Relaxed surfaces of Cr5Mn2SbO12 (P-3m1)

Miller indices refer to the conventional cell with roughly a = 6.0 Å, c = 14.1 Å. A slab's termination, or an adsorbate's site, needn't be the most stable one. Unless it was free, the lattice is the bulk crystal's, which may come from another functional.

A (0001) slab (10 Cr, 4 Mn, 24 O and 2 Sb atoms, net moment 8 μB), relaxed in r2SCAN+U with the first 14 atoms held:
40
Lattice="5.9536 0 0 -2.9768 5.1559 0 0 0 27.6196" pbc="T T F"
Sb 2.977 1.719 11.565
O 2.977 0.022 12.541
O 1.508 2.567 12.541
O 4.446 2.567 12.541
O 0 0 12.621
Cr 0 1.71 13.581
Cr -1.496 4.301 13.581
Cr 1.496 4.301 13.581
O 0 3.437 14.564
O 1.315 0.759 14.746
O 4.639 0.759 14.746
O 2.977 3.638 14.746
Mn 2.977 1.719 15.408
Cr 0 0 16.023
Mn 0 0 7.275
O 0 1.816 7.948
O -1.404 4.248 7.948
O 1.404 4.248 7.948
O 2.977 1.719 8.06
Cr -1.452 2.599 8.889
Cr 1.452 2.599 8.889
Cr 0 5.114 8.889
O 0 3.437 9.854
O 1.69 0.976 10.139
O 4.263 0.976 10.139
O 2.977 3.204 10.139
Mn 0 0 10.63
Mn 0 3.437 16.633
O 0 1.515 17.295
O -1.665 4.398 17.295
O 1.665 4.398 17.295
O 2.977 1.719 17.48
Cr 1.465 0.846 18.477
Cr 4.489 0.846 18.477
Cr 2.977 3.464 18.477
O 0 0 19.421
O -1.482 2.582 19.459
O 1.482 2.582 19.459
O 0 5.149 19.459
Sb 0 3.437 20.437

A (10-10) slab (20 Cr, 8 Mn, 48 O and 4 Sb atoms, net moment 20 μB), relaxed in r2SCAN+U:
80
Lattice="5.9536 0 0 0 14.2559 0 0 0 24.5919" pbc="T T F"
O 1.432 3.557 7.293
O 4.464 3.597 7.267
Cr 1.497 13.875 7.4
O 2.929 12.954 7.586
Cr 2.954 4.478 8.074
Mn 5.943 6.557 8.133
O 0.005 8.524 8.1
O 0.053 13.191 8.07
Sb 5.903 2.736 8.19
O 2.98 8.414 8.193
O 1.27 1.15 8.63
O 4.727 1.289 8.821
O 1.655 5.789 8.933
O 4.281 5.779 8.927
Cr 1.484 9.444 8.913
Cr 4.478 9.441 8.912
Mn 3.024 12.506 9.49
Cr 2.977 7.088 9.649
Mn 2.968 1.656 9.667
O 2.984 10.505 9.678
O 0.002 10.57 9.716
Cr 5.908 14.226 9.691
O 2.969 3.681 9.79
O 0.015 3.649 9.884
O 1.678 8.361 10.473
O 4.283 8.356 10.471
Cr 1.502 4.692 10.634
Cr 4.455 4.686 10.629
O 1.325 13.01 10.667
O 4.631 13.018 10.683
O 2.982 5.87 11.222
O 0.009 0.902 11.419
Cr 2.982 9.573 11.401
Sb 0.012 11.604 11.395
O 0 5.693 11.471
Mn 0.004 7.753 11.462
O 2.979 1.236 11.661
O 1.457 10.567 12.238
O 4.512 10.567 12.232
Cr 4.469 0.007 12.308
Cr 1.493 14.249 12.284
O 1.535 3.689 12.36
O 4.434 3.689 12.354
O 0.002 13.02 12.931
Mn 2.981 6.503 13.13
O 2.976 8.562 13.121
Sb 2.989 2.652 13.196
Cr 0.006 4.682 13.191
O 2.986 13.354 13.173
O 0.006 8.386 13.37
O 1.655 1.238 13.909
O 4.301 1.246 13.925
Cr 1.478 9.57 13.963
Cr 4.479 9.564 13.958
O 1.306 5.9 14.121
O 4.655 5.895 14.119
O 2.992 10.606 14.708
O 5.946 10.574 14.802
Cr 2.931 0.03 14.901
O 2.979 3.686 14.876
O 0.007 3.751 14.914
Cr 0 7.168 14.943
Mn 5.945 12.6 14.925
Mn 0.047 1.75 15.102
Cr 1.501 4.815 15.68
Cr 4.461 4.812 15.679
O 1.305 8.477 15.665
O 4.632 8.467 15.659
O 1.75 12.967 15.771
O 4.246 13.106 15.962
O 0.003 5.842 16.399
Sb 2.926 11.52 16.401
O 3.03 1.065 16.522
O 2.982 5.732 16.492
Mn 2.967 7.699 16.459
Cr 5.931 9.778 16.517
O 5.906 1.302 17.006
Cr 4.474 0.381 17.192
O 1.487 10.659 17.325
O 4.408 10.699 17.298

A (01-11) slab (30 Cr, 12 Mn, 72 O and 6 Sb atoms, net moment 30 μB), relaxed in r2SCAN+U with the first 45 atoms held:
120
Lattice="5.9536 0 0 -2.9768 15.1596 0 0 0 28.5136" pbc="T T F"
Mn 2.977 3.404 11.392
O 2.977 7.772 11.426
O 0 7.67 11.676
Cr 0 1.754 11.989
O 2.977 10.997 12.301
Mn 2.977 0.104 12.585
O 0 10.894 12.551
Cr -1.481 12.216 12.778
Cr 1.481 12.216 12.778
Mn 2.977 9.048 13.006
O 1.508 6.063 13.183
O 4.446 6.063 13.183
O 2.977 13.492 13.249
O 1.293 0.937 13.317
O 4.66 0.937 13.317
O 0 3.205 13.291
O 0 13.408 13.256
O 2.977 3.562 13.402
Cr 0 7.332 13.635
O -1.315 8.751 14.133
O 1.315 8.751 14.133
Sb 2.977 5.434 14.313
Cr 1.488 2.63 14.413
Cr 4.465 2.63 14.413
Cr 0 10.21 14.413
Sb 2.977 14.986 14.513
O -1.315 11.669 14.692
O 1.315 11.669 14.692
Cr 0 13.088 15.191
O 0 1.699 15.424
O 2.977 2.056 15.534
O 1.684 4.323 15.508
O 4.27 4.323 15.508
O 2.977 6.928 15.576
O 0 7.012 15.57
O -1.508 14.358 15.642
O 1.508 14.358 15.642
Mn 2.977 11.372 15.82
Cr -1.481 8.205 16.047
Cr 1.481 8.205 16.047
Mn 0 5.157 16.24
O 0 9.526 16.275
O 2.977 9.423 16.525
Cr 2.977 3.507 16.837
O 0 12.751 17.149
Cr 2.977 0.22 7.18
O 0 9.295 7.578
O 2.977 9.225 7.722
Cr -1.489 10.42 8.074
Cr 1.489 10.42 8.074
Mn 0 7.425 8.264
O 2.977 1.588 8.391
O 1.489 4.384 8.383
O 4.465 4.384 8.383
O 0 11.778 8.35
O -1.317 14.369 8.423
O 1.317 14.369 8.423
O 0 1.866 8.533
O 2.977 11.693 8.465
Cr 2.977 5.461 8.85
O 1.659 6.986 9.266
O 4.294 6.986 9.266
Sb 0 3.729 9.391
Mn 2.977 13.68 9.374
Cr 1.477 0.995 9.505
Cr 4.477 0.995 9.505
Cr 2.977 8.401 9.543
Sb 0 13.314 9.578
O -1.659 9.886 9.898
O 1.659 9.886 9.898
Cr 2.977 11.246 10.38
O 0 15.156 10.536
O 0 0.269 10.591
O 1.292 2.561 10.674
O 4.661 2.561 10.674
O 2.977 5.268 10.733
O -1.49 12.644 10.733
O 1.49 12.644 10.733
O 0 5.18 10.765
Mn 0 9.581 11.048
Cr 1.485 6.438 11.216
Cr 4.468 6.438 11.216
O 2.977 12.651 17.392
Mn 0 1.9 17.477
Cr -1.482 13.989 17.64
Cr 1.482 13.989 17.64
Mn 0 10.807 17.836
O -1.445 7.844 18.016
O 1.445 7.844 18.016
O 0 0.004 18.084
O 2.977 0.082 18.063
O 1.703 2.702 18.115
O 4.251 2.702 18.115
O 2.977 4.938 18.152
O 0 5.303 18.217
Cr 2.977 9.049 18.472
O -1.679 10.506 18.932
O 1.679 10.506 18.932
Sb 0 7.113 19.201
Cr 1.484 4.345 19.302
Cr 4.469 4.345 19.302
Cr 2.977 12 19.272
Sb 2.977 1.589 19.427
O -1.662 13.434 19.546
O 1.662 13.434 19.546
O 0 3.588 20.032
Cr 2.977 14.981 19.976
O 1.333 6.068 20.248
O 4.62 6.068 20.248
O 2.977 3.446 20.265
O 1.509 0.862 20.424
O 4.444 0.862 20.424
O 0 8.674 20.459
O 2.977 8.767 20.462
Mn 0 13.103 20.588
Cr -1.471 10.05 20.763
Cr 1.471 10.05 20.763
Mn 2.977 6.825 20.85
O 2.977 11.241 21.101
O 0 11.197 21.213

A (01-13) slab (30 Cr, 12 Mn, 72 O and 6 Sb atoms, net moment 26 μB), relaxed in r2SCAN+U with the first 47 atoms held:
120
Lattice="5.9536 0 0 -2.9768 21.0353 0 0 0 26.3592" pbc="T T F"
O 0 14.988 11.012
Sb 0 12.906 11.067
O 2.977 8.371 11.212
Cr 2.977 17.244 11.432
O 0 5.082 11.653
Sb 2.977 0.546 11.798
O 2.977 5.106 11.922
O 2.977 19.132 11.92
O 0 19.5 11.853
Cr 1.481 3.805 12.06
Cr 4.473 3.805 12.06
O 0 2.526 12.186
O 2.977 2.455 12.231
O -1.469 12.869 12.359
O 1.469 12.869 12.359
Mn 0 6.942 12.467
Cr 2.977 11.534 12.543
Mn 0 16.055 12.723
O 1.662 10.045 12.755
O 4.291 10.045 12.755
O -1.684 17.132 12.988
O 1.684 17.132 12.988
Cr 2.977 8.622 13.18
Cr -1.488 19.14 13.18
Cr 1.488 19.14 13.18
O 1.684 0.112 13.371
O 4.27 0.112 13.371
Mn 0 1.189 13.637
O 1.662 7.199 13.604
O 4.291 7.199 13.604
Cr 2.977 5.71 13.816
Mn 0 10.302 13.893
O 1.469 4.375 14
O 4.484 4.375 14
O 2.977 14.789 14.128
O 0 14.718 14.173
Cr -1.481 13.439 14.299
Cr 1.481 13.439 14.299
O 2.977 12.138 14.437
O 0 19.147 14.44
O 2.977 18.779 14.506
Sb 2.977 16.698 14.561
O 0 12.162 14.706
Cr 2.977 0 14.927
O 2.977 8.873 15.147
O 0 2.256 15.347
Sb 0 4.338 15.292
O 2.977 7.14 7.139
O 0 7.089 7.204
O 2.977 4.593 7.54
Cr 1.479 5.832 7.459
Cr 4.475 5.832 7.459
Sb 2.977 9.058 7.578
O 0 4.593 7.726
O 2.977 15.272 8.594
O 0 15.733 8.671
O 1.501 9.046 8.887
O 4.453 9.046 8.887
Mn 2.977 3.286 9.008
Cr 0 7.737 9.036
O 1.307 6.229 9.316
O 4.646 6.229 9.316
Mn 2.977 12.454 9.337
Cr 0 4.765 9.679
O -1.337 13.396 9.654
O 1.337 13.396 9.654
Cr -1.499 15.367 9.673
Cr 1.499 15.367 9.673
O 1.31 3.355 10.114
O 4.643 3.355 10.114
Mn 0 18.378 10.13
O -1.579 17.248 10.171
O 1.579 17.248 10.171
Cr 0 1.793 10.445
Mn 2.977 6.529 10.43
O 1.5 0.615 10.553
O 4.453 0.615 10.553
O 2.977 10.931 10.639
O 0 10.982 10.619
Cr 1.489 9.65 10.801
Cr 4.465 9.65 10.801
O 0 8.342 10.96
O 2.977 15.436 11.03
O 2.977 1.909 15.376
O 0 8.887 15.4
Cr 1.49 7.606 15.55
Cr 4.464 7.606 15.55
O 2.977 6.309 15.715
O 0 6.24 15.771
O -1.502 16.634 15.812
O 1.502 16.634 15.812
Mn 2.977 10.735 15.918
Cr 0 15.451 15.912
Mn 2.977 19.842 16.222
O -1.424 21.023 16.249
O 1.424 21.023 16.249
O -1.306 13.892 16.258
O 1.306 13.892 16.258
Cr 1.568 1.791 16.677
Cr 4.386 1.791 16.677
Cr 0 12.476 16.678
O 1.269 3.927 16.887
O 4.684 3.927 16.887
Mn 2.977 4.821 16.971
O -1.307 10.998 17.047
O 1.307 10.998 17.047
Cr 0 9.502 17.328
Mn 2.977 13.945 17.352
O 1.495 8.164 17.478
O 4.458 8.164 17.478
O 2.977 1.93 17.828
O 0 1.777 17.98
Cr 0 3.518 18.361
O 0 12.645 18.642
Sb 2.977 8.188 18.778
O 2.977 12.639 18.826
Cr -1.473 11.407 18.905
Cr 1.473 11.407 18.905
O 0 10.13 19.162
O 2.977 10.087 19.232
